Relaxed structures: YScCu2Te4

In YScCu2Te4, one Y atom in 4 was replaced by Ti, Cd or La. All runs used one cell of 32 atoms, in which the atoms and the lattice relaxed.

Ti substituting for Y in YScCu2Te4 (P2/m), 1 in 4, spin-polarized, relaxed in r2SCAN:
{"group": "C2/m", "cell": {"a": 13.694, "b": 16.949, "c": 9.87, "beta": 131.68}, "sites": [["Cu", "4i", 0.0137, 0.5, 0.6434], ["Cu", "4i", 0.0137, 0, 0.649], ["Cu", "8j", 0.0132, 0.2456, 0.6553], ["Sc", "8j", 0.2479, 0.1244, 0.4951], ["Te", "4i", 0.2131, 0, 0.6705], ["Te", "4i", 0.2225, 0.5, 0.6826], ["Te", "8j", 0.0378, 0.3751, 0.815], ["Te", "8j", 0.0409, 0.12, 0.8313], ["Te", "8j", 0.2111, 0.248, 0.6705], ["Ti", "2a", 0, 0, 0], ["Y", "2b", 0, 0.5, 0], ["Y", "4g", 0, 0.2505, 0]]}

Ti substituting for Y in YScCu2Te4 (P2/m), 1 in 4, spin-polarized, relaxed in PBEsol:
{"group": "C2/m", "cell": {"a": 13.36, "b": 16.679, "c": 9.743, "beta": 131.91}, "sites": [["Cu", "4i", 0.0071, 0.5, 0.6413], ["Cu", "4i", 0.0113, 0, 0.6516], ["Cu", "8j", 0.0056, 0.2442, 0.6624], ["Sc", "8j", 0.2455, 0.1255, 0.4919], ["Te", "4i", 0.2125, 0, 0.6701], ["Te", "4i", 0.2242, 0.5, 0.6882], ["Te", "8j", 0.0456, 0.3757, 0.8228], ["Te", "8j", 0.0539, 0.1186, 0.8462], ["Te", "8j", 0.2079, 0.2477, 0.6732], ["Ti", "2a", 0, 0, 0], ["Y", "2b", 0, 0.5, 0], ["Y", "4g", 0, 0.2503, 0]]}

Cd substituting for Y in YScCu2Te4 (P2/m), 1 in 4, relaxed in r2SCAN:
{"group": "C2/m", "cell": {"a": 13.748, "b": 16.942, "c": 9.992, "beta": 131.47}, "sites": [["Cd", "2a", 0, 0, 0], ["Cu", "4i", 0.0118, 0, 0.6405], ["Cu", "4i", 0.0162, 0.5, 0.646], ["Cu", "8j", 0.0125, 0.2494, 0.6479], ["Sc", "8j", 0.2498, 0.3749, 0.4995], ["Te", "4i", 0.2149, 0, 0.673], ["Te", "4i", 0.2164, 0.5, 0.6705], ["Te", "8j", 0.0344, 0.1234, 0.8131], ["Te", "8j", 0.0379, 0.3749, 0.8171], ["Te", "8j", 0.2129, 0.2503, 0.6714], ["Y", "2b", 0, 0.5, 0], ["Y", "4g", 0, 0.2473, 0]]}

Cd substituting for Y in YScCu2Te4 (P2/m), 1 in 4, relaxed in PBEsol:
{"group": "C2/m", "cell": {"a": 13.484, "b": 16.673, "c": 9.852, "beta": 131.37}, "sites": [["Cd", "2a", 0, 0, 0], ["Cu", "4i", 0.0068, 0, 0.6376], ["Cu", "4i", 0.0136, 0.5, 0.6463], ["Cu", "8j", 0.0062, 0.2497, 0.6463], ["Sc", "8j", 0.2487, 0.3743, 0.4974], ["Te", "4i", 0.2158, 0, 0.6776], ["Te", "4i", 0.2172, 0.5, 0.6721], ["Te", "8j", 0.0385, 0.1228, 0.8169], ["Te", "8j", 0.0442, 0.375, 0.8229], ["Te", "8j", 0.2129, 0.2506, 0.6763], ["Y", "2b", 0, 0.5, 0], ["Y", "4g", 0, 0.2475, 0]]}

La substituting for Y in YScCu2Te4 (P2/m), 1 in 4, relaxed in r2SCAN:
{"group": "C2/m", "cell": {"a": 13.766, "b": 17.168, "c": 9.959, "beta": 130.96}, "sites": [["Cu", "4i", 0.0121, 0, 0.6458], ["Cu", "4i", 0.0143, 0.5, 0.6533], ["Cu", "8j", 0.0118, 0.2527, 0.6431], ["La", "2a", 0, 0, 0], ["Sc", "8j", 0.2476, 0.3744, 0.4952], ["Te", "4i", 0.2072, 0.5, 0.6604], ["Te", "4i", 0.2143, 0, 0.6722], ["Te", "8j", 0.0329, 0.128, 0.8048], ["Te", "8j", 0.0378, 0.3748, 0.8183], ["Te", "8j", 0.2149, 0.2516, 0.6719], ["Y", "2b", 0, 0.5, 0], ["Y", "4g", 0, 0.2501, 0]]}

La substituting for Y in YScCu2Te4 (P2/m), 1 in 4, relaxed in PBEsol:
{"group": "C2/m", "cell": {"a": 13.493, "b": 16.939, "c": 9.788, "beta": 130.82}, "sites": [["Cu", "4i", 0.0074, 0, 0.6445], ["Cu", "4i", 0.0094, 0.5, 0.6545], ["Cu", "8j", 0.007, 0.2531, 0.6424], ["La", "2a", 0, 0, 0], ["Sc", "8j", 0.2459, 0.3745, 0.494], ["Te", "4i", 0.2069, 0.5, 0.6641], ["Te", "4i", 0.2148, 0, 0.6763], ["Te", "8j", 0.0361, 0.1278, 0.8074], ["Te", "8j", 0.0447, 0.3746, 0.8247], ["Te", "8j", 0.2151, 0.2514, 0.6757], ["Y", "2b", 0, 0.5, 0], ["Y", "4g", 0, 0.2499, 0]]}
